Relaxed structures: Ia-3d Y3Al5O12(110) on F-43m NbFeSb(110)

1 cell of Y3Al5O12(110) on 4 of NbFeSb(110), with [1-11] along [1-1-1]; the film is strained by −1.3% and −1.3% in the plane and +1.0% along its normal. The learned potential PET-MAD placed the film on the substrate, for up to three pairs of terminations. DFT then relaxed up to 6 Å on each side of the interface, with the rest of the substrate held and the rest of the film rigid, and the same atoms of each slab alone.

The strained slab of Ia-3d Y3Al5O12(110) alone (50 Al, 120 O and 30 Y atoms), relaxed in r2SCAN+rVV10:
200
Lattice="8.3583 5.9102 0 -8.3583 5.9102 0 0 0 35.84" pbc="T T F"
O -0.636 11.347 6.977
Al 6.681 6.638 7.669
Y -1.88 9.692 7.701
O 5.303 5.584 7.811
O 0.938 1.73 8.03
O -5.146 6.111 7.996
O 2.854 4.664 8.325
O 1.388 8.808 8.302
Y -7.131 5.453 8.354
Y 2.936 2.313 8.542
O -1.672 2.045 8.694
Al 3.024 8.473 8.67
O -4.075 3.679 8.804
O -0.066 4.208 8.832
Al 1.315 5.168 8.777
O -2.609 6.402 9.136
O -3.375 9.3 9.189
Al -0.01 2.433 9.445
Al 4.281 5.287 9.398
Al -4.165 5.459 9.425
O -0.565 9.959 9.364
O 3.571 7.075 9.523
O 0.85 6.574 9.645
Al 0.28 8.33 9.739
O 0.217 0.584 10.194
O 1.643 2.815 10.345
O -5.862 4.907 10.317
O -4.589 7.172 10.346
Y -1.111 5.393 10.425
Al -3 7.949 10.37
Y -3.05 2.428 10.492
O 5.759 5.823 10.457
Al 7.419 5.277 10.61
O -1.223 7.789 10.577
O -0.948 2.989 11.03
O -3.202 4.705 11.042
O 3.417 4.946 11.096
O 1.031 8.643 11.297
Al 2.172 3.824 11.664
Y -6.285 6.79 11.661
Al 2.277 9.782 11.699
Y 2.188 6.764 11.759
O 0.918 4.956 12.098
O 3.497 8.601 12.08
O -3.121 8.757 12.136
O -0.893 10.586 12.249
Al -0.991 2.353 12.678
Y 5.294 5.246 12.657
Al -3.067 5.284 12.699
O -1.427 5.901 12.722
O 5.747 7.597 12.718
Y -1.018 8.234 12.743
O 2.57 2.719 12.957
O -6.586 4.934 12.979
O 0.221 1.137 13.081
O -4.291 6.473 13.107
O 3.569 6.474 13.606
O 0.772 7.038 13.607
Al 0.081 5.279 13.773
Al -4.099 8.235 13.772
Al 4.259 8.234 13.772
Al 0.08 11.19 13.772
O -0.612 3.519 13.939
O -3.408 4.084 13.938
O 4.442 4.08 14.472
O -0.101 9.434 14.471
O 6.758 5.656 14.605
O -2.418 7.858 14.606
Y 1.12 2.325 14.843
O 1.582 4.67 14.788
Y -5.141 5.277 14.843
O 2.759 8.842 14.787
Al 3.221 5.284 14.851
Al 1.118 8.229 14.851
O -7.295 5.875 15.309
O -5.081 7.639 15.309
O -0.73 5.641 15.472
O 5.069 7.873 15.47
Y -2.008 3.802 15.91
Al -2.008 6.759 15.911
Al 6.345 6.753 15.911
Y -2.008 9.712 15.91
O -0.735 1.961 16.351
O -3.285 5.641 16.352
O 3.275 5.879 16.512
O 1.064 7.635 16.513
Al 3.219 2.318 16.971
O 1.577 2.929 17.034
O -5.596 4.672 17.034
Al -7.238 5.284 16.971
Y 1.12 5.277 16.978
Y 3.22 8.236 16.978
O 5.939 5.651 17.216
O -1.599 7.861 17.216
O 4.442 3.521 17.35
O -0.103 9.992 17.35
O -3.405 3.517 17.883
O -0.615 4.083 17.882
Al 0.08 2.323 18.049
Al -4.1 5.278 18.049
Al 4.26 5.278 18.05
Al 0.08 8.234 18.049
O 0.776 0.563 18.216
O -4.796 7.039 18.217
O 0.264 6.476 18.749
O 4.075 7.036 18.749
O 2.579 4.907 18.882
O 1.76 8.607 18.883
O -1.417 1.716 19.064
Al -3.059 2.328 19.128
Al -0.96 5.273 19.127
Y 7.399 5.28 19.121
O -2.602 5.884 19.064
Y -3.059 8.231 19.12
O 5.244 4.68 19.587
O -0.904 8.834 19.587
O 0.893 2.687 19.747
O -4.912 4.917 19.748
Al 2.171 3.805 20.188
Y -6.19 6.757 20.188
Y 2.17 6.757 20.188
Al 2.169 9.709 20.188
O 3.448 2.686 20.627
O 0.891 10.827 20.629
O -3.115 2.919 20.79
O -0.902 4.683 20.789
Al 5.298 5.274 21.248
Al -0.959 8.24 21.248
Y -0.96 2.322 21.255
Y -3.059 5.281 21.255
O 6.938 5.887 21.311
O -2.599 7.626 21.311
O 1.761 4.903 21.493
O 2.58 8.61 21.494
O 4.078 6.48 21.627
O 0.262 7.034 21.627
O 0.772 1.128 22.161
O -4.789 6.474 22.16
Al 0.08 5.279 22.326
Al -4.099 8.234 22.326
Al 4.26 8.235 22.327
Al 0.081 11.189 22.327
O 4.951 4.084 22.492
O -0.612 9.43 22.493
O -0.101 3.524 23.025
O -3.916 4.08 23.026
O -2.418 1.948 23.16
O -1.601 5.656 23.16
Al 1.119 2.332 23.402
O 2.763 2.956 23.37
Al -5.12 5.294 23.439
Y 3.227 5.265 23.441
Y 1.141 8.185 23.356
O 1.6 10.515 23.407
O 1.086 5.868 23.879
O 7.65 5.657 23.98
O 3.216 7.693 23.967
O -3.257 7.899 23.993
Al -2.007 6.771 24.415
Y -1.973 9.713 24.381
Y -2.039 3.798 24.519
Al 6.392 6.78 24.457
O 5.149 5.6 24.821
O -0.668 7.86 24.816
O 1.013 1.71 25.029
O -5.062 5.971 25.061
Y -7.288 5.402 25.489
Y 3.117 2.393 25.622
Al 1.137 5.291 25.592
O 2.819 4.724 25.663
Al 3.289 8.169 25.692
O -1.626 1.959 25.756
O -2.421 5.791 25.795
O -3.936 3.575 25.929
O -0.131 4.1 25.871
O 1.684 8.824 26.267
O -0.614 9.93 26.3
O -3.382 9.406 26.387
Al 4.543 5.334 26.536
Al -0.031 8.114 26.512
Al -0.051 2.381 26.69
Al -4.068 5.319 26.654
O 3.914 6.964 26.742
O 0.636 6.46 26.766
O 0.098 0.579 27.292
O -5.801 5.149 27.326
O 1.708 2.56 27.374
O -4.283 7.149 27.519
Al -2.896 8.152 27.457
Y -1.068 5.198 27.677
O -1.303 7.722 27.788
Al -0.847 10.95 27.766
O 5.825 5.495 27.854
Y -3.171 2.501 27.966
O -3.094 4.763 28.076
Al 1.986 9.552 28.096
O -0.954 3.053 28.152
Y -6.446 6.776 28.501
O 0.494 10.269 28.767
O 3.24 8.723 28.856
